Relaxed structures from a DFT study of P at the Σ5 (210)[001] symmetric tilt grain boundary in fcc Ir

They can include metastable forms and reference structures, such as a clean host or a free molecule. Learned potentials proposed many of the starting structures, and made any amorphous part.

A bicrystal and its third vector (Ir59P), relaxed in r2SCAN:
60
Lattice="5.7675 4.2988 -0.0058 -1.9225 4.2988 -0.0051 -0.0026 -0.0325 26.4368" pbc="T T T"
Ir 1.923 2.182 0.006
Ir 3.842 6.482 0.01
Ir 0.003 0.54 1.184
Ir 1.925 4.838 1.174
Ir 3.845 3.063 1.849
Ir 0.004 3.064 1.854
Ir 0.001 5.645 2.751
Ir 3.849 5.649 2.752
Ir 1.927 3.913 3.638
Ir 3.844 8.214 3.636
Ir 0.004 2.217 4.464
Ir 1.924 6.512 4.456
Ir 0.002 4.792 5.336
Ir 3.847 4.786 5.329
Ir 1.921 3.075 6.228
Ir 3.85 7.379 6.219
Ir -0.014 1.369 7.025
Ir 1.938 5.682 7.006
Ir 0 3.949 7.913
Ir 3.844 3.932 7.921
Ir 1.918 2.217 8.79
Ir 3.847 6.516 8.764
Ir 0.006 0.532 9.595
Ir 1.917 4.807 9.575
Ir 0.055 3.066 10.553
Ir 3.761 3.068 10.576
Ir -0.009 5.591 11.366
Ir 3.862 5.644 11.366
P 1.97 4.241 11.912
Ir 3.846 8.181 12.019
Ir 1.956 6.32 13.241
Ir -0.045 2.023 13.258
Ir 1.917 3.698 14.128
Ir 3.835 8.013 14.392
Ir -0.008 5.487 14.987
Ir 3.84 5.471 15.023
Ir 0.014 2.904 15.897
Ir 3.816 2.887 15.89
Ir 1.911 4.61 16.749
Ir -0.004 0.341 16.818
Ir 1.917 2.034 17.596
Ir 3.835 6.335 17.6
Ir -0.003 3.76 18.491
Ir 3.834 3.756 18.477
Ir 1.92 5.468 19.348
Ir -0.01 1.174 19.379
Ir 1.918 2.877 20.148
Ir 3.838 7.178 20.153
Ir -0.005 4.6 21.058
Ir 3.839 4.6 21.063
Ir -0.006 2.021 21.941
Ir 1.918 6.315 21.92
Ir 1.92 3.718 22.734
Ir 3.839 8.02 22.735
Ir -0.004 5.47 23.631
Ir 3.841 5.469 23.635
Ir 3.841 2.895 24.542
Ir -0.005 2.897 24.554
Ir -0.003 0.333 25.219
Ir 1.921 4.633 25.208
